Relaxed structures from a DFT study of S on O's site in SiO2 (P3221)

They can include metastable forms, forms that only their symmetry keeps from distorting, and reference structures, such as a clean host or a free molecule. Many lattices were held, and may come from another functional. Learned potentials proposed many of the starting structures, and made any amorphous part.

A supercell with the defect (95 O, 1 S and 48 Si atoms, charge +2), relaxed in r2SCAN:
144
Lattice="-12.2981 4.2602 0 -2.4596 -12.7805 0 7.3788 4.2602 10.8321" pbc="T T T"
Si -6.046 -10.571 0.033
Si -10.947 -2.034 -0.001
Si -1.049 -2.027 0.124
Si -8.637 2.266 0.216
O -7.116 -6.18 0.522
O -2.13 -5.953 0.533
O -4.545 -1.632 0.541
O -12 -6.024 0.579
O -7.08 2.468 0.604
O -4.606 -10.282 0.69
O -9.509 -1.732 0.672
O -11.944 2.381 0.887
O -9.579 -6.939 1.033
O -4.607 -6.614 1.063
O -11.986 -2.554 1.128
O -2.136 -11.045 1.192
O -2.158 -2.513 1.188
O -6.982 -2.324 1.186
O -4.623 1.712 1.159
O -9.475 1.979 1.565
Si -10.995 -6.581 1.708
Si -6.082 -6.534 1.71
Si -1.157 -6.49 1.706
Si -3.599 -10.826 1.829
Si -8.461 -2.22 1.795
Si -3.635 -2.214 1.756
Si -6.083 1.983 1.789
Si -10.979 2.088 2.144
O -8.878 -3.706 2.278
O -4.258 -3.598 2.299
O -11.61 -7.867 2.45
O -6.505 -7.935 2.401
O -1.754 -7.843 2.369
O -6.646 0.616 2.434
O -1.666 0.58 2.479
O -10.802 -5.451 2.851
O -6.101 -5.388 2.859
O -1.055 -5.361 2.86
O 0.922 -3.568 2.866
O -5.981 3.121 2.931
O -3.514 -9.719 3.01
O -3.588 -1.139 2.963
O -8.471 -1.191 3.05
O 1.246 -0.948 3.22
Si -9.836 -4.31 3.403
Si -2.698 -8.442 3.522
Si -5.168 -4.223 3.475
Si -7.478 -8.527 3.554
Si -7.524 -0.006 3.638
Si -2.63 -0.025 3.633
Si -0.214 -4.316 3.735
Si -9.938 4.367 3.74
O -10.801 -3.113 3.956
O -3.701 -7.334 4.114
O -8.416 -7.349 4.154
O -6.101 -3.099 4.155
O -8.463 1.11 4.323
O -3.527 1.145 4.286
O -1.207 -3.238 4.38
O -4.202 -4.818 4.639
O 1.712 1.37 4.57
O -8.989 -4.82 4.676
O -1.743 -8.928 4.771
O -1.712 -0.681 4.79
O -6.539 -0.595 4.778
O -8.92 3.669 4.761
O -4.126 3.655 4.762
O 0.523 -5.148 4.965
Si 1.411 -6.437 5.226
Si -8.577 -6.247 5.307
Si -3.758 -6.217 5.275
Si -6.062 -2.02 5.358
Si -8.461 2.281 5.436
Si -3.596 2.285 5.428
Si -1.191 -2.042 5.473
Si 1.203 2.535 5.517
O -2.249 -6.065 5.917
O -4.591 -1.908 5.996
O 0.311 -1.819 6.021
O -9.61 -1.894 6.116
O -6.998 2.504 6.062
O -2.13 2.551 6.07
O -7.254 -6.05 6.174
O -7.361 6.09 6.27
O 0.17 -9.541 6.366
O -4.728 -6.685 6.467
O -7.077 -2.509 6.522
O 2.814 -2.393 6.614
O -4.551 1.799 6.637
O -2.134 -2.504 6.698
O 0.299 2.027 6.727
S 0.359 -7.828 6.801
Si -1.533 -6.638 7.215
Si -6.138 -6.529 7.234
Si -8.482 -2.292 7.247
Si -3.643 -2.311 7.24
Si 1.329 -2.229 7.205
Si -6.024 2.014 7.255
Si -1.238 2.022 7.303
Si 3.78 2.12 7.299
O 2.954 0.818 7.664
O -1.678 0.553 7.791
O -8.93 -3.677 7.941
O -4.117 -3.695 7.931
O 0.902 -3.637 7.861
O -6.541 0.622 7.883
O -4.085 4.835 7.879
O -2.369 -7.737 7.961
O -0.787 -5.561 8.102
O 3.832 -5.371 8.33
O -3.667 -1.12 8.332
O 1.294 -1.078 8.344
O -6.032 -5.427 8.404
O -6.013 3.153 8.41
O -1.322 3.004 8.591
O 4.114 2.998 8.57
Si -0.053 -4.344 8.934
Si -2.626 -0.065 8.967
Si -7.53 0.023 9.01
Si 2.227 0.076 8.953
Si -5.103 -4.292 9.069
Si -5.027 4.253 9.064
Si 2.526 -8.543 9.178
Si -0.494 4.222 9.24
O -1.128 -3.321 9.552
O 3.82 -3.078 9.603
O 1.483 -7.46 9.735
O -6.053 -3.126 9.653
O -3.462 1.113 9.674
O 1.344 1.195 9.69
O -5.892 5.45 9.72
O 3.318 -0.534 9.975
O 0.804 -4.978 10.133
O -1.69 -0.791 10.059
O 0.777 3.712 10.095
O -1.413 5.231 10.076
O -6.664 -0.626 10.208
O -4.11 3.609 10.216
O -4.224 -4.938 10.265
O 5.933 3.683 10.343
Si -1.189 -2.175 10.707
Si 3.783 -1.906 10.714
Si -6.102 -2.006 10.82
Si 1.35 2.371 10.8
